Relaxed structures from a DFT study of interstitial S at the asymmetric 52.2° grain boundary (3 -4 0)/(2 -11 10) (Σ75) in bcc Mo

They can include metastable forms and reference structures, such as a clean host or a free molecule. Learned potentials proposed many of the starting structures, and made any amorphous part.

The boundary with its guest (Mo294S2), relaxed in r2SCAN:
296
Lattice="9.4523 0 0.0027 -3.1508 15.7539 -0.0104 2.6257 -0.8906 31.4887" pbc="T T T"
Mo -1.575 7.877 0
Mo 1.576 7.875 0
Mo 4.734 7.86 -0.002
Mo 0.022 5.679 0.314
Mo 3.171 5.686 0.312
Mo 6.32 5.68 0.309
Mo 1.604 3.477 0.622
Mo 4.753 3.482 0.621
Mo 7.907 3.475 0.626
Mo 0.013 1.26 0.932
Mo 3.166 1.257 0.933
Mo 6.316 1.263 0.933
Mo -1.593 14.806 1.258
Mo 1.564 14.8 1.26
Mo 4.713 14.801 1.268
Mo -0.033 12.605 1.578
Mo 3.119 12.594 1.585
Mo 6.27 12.608 1.587
Mo -1.614 10.396 1.891
Mo 1.544 10.389 1.905
Mo 4.69 10.402 1.906
Mo -0.004 8.178 2.214
Mo 3.145 8.182 2.228
Mo 6.281 8.18 2.213
Mo 1.6 5.988 2.538
Mo 4.748 5.997 2.543
Mo 7.903 5.991 2.536
Mo 0.042 3.8 2.825
Mo 3.196 3.808 2.819
Mo 6.346 3.809 2.819
Mo 1.612 1.577 3.105
Mo 4.771 1.576 3.102
Mo 7.909 1.566 3.127
Mo -0.015 15.101 3.463
Mo 3.157 15.106 3.45
Mo 6.28 15.111 3.482
Mo -1.636 12.934 3.786
Mo 1.516 12.929 3.791
Mo 4.668 12.95 3.809
Mo -0.076 10.746 4.061
Mo 3.077 10.714 4.098
Mo 6.218 10.742 4.079
Mo 1.589 8.462 4.421
Mo 4.688 8.497 4.448
Mo 7.823 8.484 4.361
Mo 0.052 6.256 4.816
Mo 3.206 6.291 4.801
Mo 6.358 6.271 4.791
Mo 1.666 4.135 5.04
Mo 4.829 4.134 5.029
Mo 7.977 4.12 5.045
Mo 0.108 1.876 5.215
Mo 3.252 1.93 5.188
Mo 6.393 1.892 5.224
Mo 1.584 15.392 5.606
Mo -1.616 15.41 5.67
Mo 4.611 15.394 5.835
Mo -0.183 13.182 6.133
Mo 2.955 13.227 6.071
Mo 6.151 13.348 6.11
Mo 1.388 11.012 6.219
Mo 4.555 11.119 6.241
Mo 7.67 11.095 6.231
Mo -0.132 8.793 6.35
Mo 6.231 8.769 6.495
Mo 3.149 8.769 6.68
Mo 4.902 6.58 7.144
Mo 8.058 6.608 7.202
S 3.305 0.112 7.329
Mo 8.116 1.95 7.267
Mo 1.828 2.08 7.305
Mo 0.212 4.251 7.281
Mo 3.398 4.342 7.255
Mo 6.562 4.407 7.3
Mo 1.757 6.443 7.257
Mo 5.004 2.166 7.363
Mo 1.053 8.869 8.427
Mo 7.811 9.532 8.457
Mo 5.157 10.21 8.498
Mo 2.586 11.128 8.482
Mo -0.093 11.759 8.546
Mo 4.124 13.309 8.522
Mo 6.706 12.438 8.55
Mo 1.446 14.01 8.653
Mo -1.345 14.692 8.805
Mo 5.574 15.479 8.81
Mo 6.118 0.419 9.075
Mo 3.36 1.226 9.444
Mo 0.619 2.023 9.489
Mo 7.486 2.796 9.509
Mo 4.86 3.47 9.605
Mo 2.212 4.185 9.593
Mo 9.048 4.993 9.703
Mo 6.431 5.691 9.739
Mo 3.855 6.377 9.733
Mo 1.305 7.031 10.149
Mo 8.175 7.791 10.238
Mo 5.553 8.488 10.277
Mo 2.987 9.292 10.458
Mo 0.364 10.085 10.625
Mo 7.182 10.783 10.683
Mo 4.563 11.525 10.725
Mo 1.936 12.303 10.797
Mo -0.723 13.007 10.866
Mo 6.081 13.727 10.95
Mo 3.473 14.466 11.047
Mo 0.813 15.173 11.202
Mo 1.291 0.143 11.319
Mo 8.104 0.882 11.42
Mo 5.49 1.63 11.548
Mo 2.834 2.385 11.7
Mo 9.65 3.123 11.783
Mo 7.023 3.858 11.851
Mo 4.403 4.602 11.926
Mo 1.795 5.317 12.055
Mo 8.617 6.041 12.179
Mo 6.009 6.772 12.246
Mo 3.416 7.515 12.374
Mo 0.801 8.256 12.526
Mo 7.631 8.99 12.618
Mo 5.035 9.727 12.719
Mo 2.435 10.477 12.826
Mo -0.207 11.223 12.931
Mo 6.614 11.96 13.013
Mo 3.987 12.685 13.103
Mo 1.355 13.412 13.21
Mo -1.29 14.151 13.304
Mo 5.523 14.878 13.41
Mo 6.039 -0.147 13.518
Mo 3.405 0.59 13.641
Mo 10.21 1.319 13.748
Mo 7.578 2.054 13.849
Mo 4.958 2.796 13.958
Mo 2.331 3.535 14.064
Mo 9.151 4.266 14.163
Mo 6.527 5 14.265
Mo 3.921 5.74 14.367
Mo 1.305 6.473 14.486
Mo 8.132 7.206 14.592
Mo 5.52 7.946 14.698
Mo 2.914 8.687 14.807
Mo 0.293 9.428 14.915
Mo 7.116 10.163 15.026
Mo 4.5 10.9 15.123
Mo 1.878 11.638 15.225
Mo -0.752 12.372 15.329
Mo 6.069 13.104 15.428
Mo 3.439 13.837 15.531
Mo 0.806 14.569 15.636
Mo -1.834 15.299 15.733
Mo 8.13 0.275 15.851
Mo 5.497 1.007 15.956
Mo 2.867 1.74 16.059
Mo 9.688 2.473 16.159
Mo 7.058 3.206 16.263
Mo 4.436 3.944 16.364
Mo 1.82 4.682 16.462
Mo 8.644 5.416 16.572
Mo 6.022 6.157 16.681
Mo 3.417 6.899 16.79
Mo 0.804 7.638 16.896
Mo 7.631 8.371 17.001
Mo 5.015 9.104 17.121
Mo 2.409 9.845 17.222
Mo -0.215 10.578 17.324
Mo 6.605 11.31 17.423
Mo 3.978 12.048 17.53
Mo 1.358 12.79 17.639
Mo -1.274 13.526 17.74
Mo 5.531 14.254 17.847
Mo 2.897 14.991 17.97
Mo 3.413 -0.034 18.078
Mo 10.226 0.693 18.184
Mo 7.581 1.432 18.278
Mo 4.949 2.159 18.385
Mo 2.323 2.884 18.475
Mo 9.143 3.622 18.556
Mo 6.502 4.368 18.661
Mo 3.901 5.117 18.768
Mo 1.305 5.854 18.869
Mo 8.135 6.589 18.961
Mo 5.521 7.329 19.113
Mo 2.928 8.072 19.241
Mo 0.319 8.803 19.308
Mo 7.141 9.527 19.432
Mo 4.533 10.242 19.562
Mo 1.913 10.987 19.636
Mo -0.714 11.721 19.705
Mo 6.103 12.46 19.788
Mo 3.446 13.214 19.94
Mo 0.832 13.962 20.067
Mo 7.646 14.701 20.169
Mo 8.123 -0.329 20.286
Mo 5.463 0.378 20.44
Mo 2.856 1.117 20.538
Mo 9.66 1.837 20.621
Mo 7 2.541 20.69
Mo 4.373 3.319 20.763
Mo 1.754 4.062 20.805
Mo 8.573 4.759 20.862
Mo 5.949 5.553 21.029
Mo 3.383 6.356 21.21
Mo 0.761 7.053 21.25
Mo 7.631 7.813 21.339
Mo 2.505 9.153 21.748
Mo 5.081 8.468 21.755
Mo -0.112 9.851 21.784
Mo 6.724 10.659 21.895
Mo 4.076 11.374 21.882
Mo 1.45 12.048 21.978
Mo 8.317 12.822 21.998
Mo 5.576 13.618 22.044
Mo 2.818 14.425 22.413
Mo 3.362 -0.635 22.678
Mo 10.281 0.152 22.682
Mo 7.49 0.835 22.835
Mo 2.23 2.407 22.937
Mo 9.029 3.085 22.942
Mo 4.812 1.535 22.966
Mo 6.35 3.717 23.005
Mo 3.779 4.634 22.989
Mo 1.125 5.313 23.03
Mo 7.883 5.975 23.06
Mo 3.932 12.678 24.124
Mo 7.179 8.401 24.23
Mo 2.374 10.437 24.187
Mo 5.538 10.502 24.233
Mo 8.724 10.594 24.206
Mo 7.108 12.764 24.183
Mo 0.82 12.894 24.221
S 5.622 14.751 24.152
Mo 0.878 8.236 24.285
Mo 4.034 8.265 24.344
Mo 5.787 6.075 24.808
Mo 2.705 6.075 24.992
Mo 9.068 6.051 25.138
Mo 4.381 3.726 25.246
Mo 1.266 3.749 25.257
Mo 7.548 3.833 25.269
Mo 2.786 1.497 25.378
Mo 5.981 1.617 25.416
Mo 9.119 1.662 25.354
Mo 4.325 -0.549 25.652
Mo 10.552 -0.566 25.818
Mo 7.353 -0.548 25.881
Mo 5.684 12.914 26.3
Mo 2.543 12.953 26.263
Mo 8.829 12.968 26.273
Mo 0.959 10.724 26.442
Mo 7.27 10.71 26.447
Mo 4.107 10.711 26.459
Mo 2.578 8.574 26.697
Mo 5.73 8.554 26.686
Mo 8.884 8.589 26.671
Mo 4.248 6.347 27.04
Mo 1.113 6.36 27.126
Mo 7.347 6.382 27.066
Mo 2.718 4.103 27.409
Mo 5.859 4.131 27.389
Mo 9.012 4.098 27.426
Mo 4.268 1.894 27.679
Mo 7.42 1.915 27.696
Mo 10.572 1.911 27.701
Mo 2.656 -0.267 28.006
Mo 5.779 -0.262 28.037
Mo 8.951 -0.257 28.024
Mo 1.027 13.278 28.361
Mo 4.165 13.268 28.385
Mo 7.324 13.267 28.383
Mo 2.59 11.035 28.668
Mo 5.74 11.037 28.669
Mo 8.894 11.044 28.662
Mo 4.188 8.847 28.944
Mo 7.336 8.857 28.949
Mo 1.034 8.854 28.952
Mo 2.655 6.665 29.274
Mo 5.791 6.663 29.259
Mo 8.94 6.666 29.274
Mo 4.246 4.443 29.582
Mo 10.55 4.448 29.597
Mo 7.393 4.455 29.583
Mo 2.667 2.237 29.901
Mo 8.969 2.239 29.909
Mo 5.817 2.251 29.903
Mo 4.223 0.043 30.22
Mo 7.372 0.044 30.227
Mo 10.529 0.039 30.23
Mo 2.62 13.581 30.554
Mo 5.77 13.588 30.555
Mo 8.923 13.584 30.555
Mo 1.029 11.369 30.861
Mo 4.183 11.363 30.866
Mo 7.332 11.368 30.865
Mo 2.616 9.164 31.179
Mo 5.765 9.158 31.176
Mo 8.914 9.166 31.174
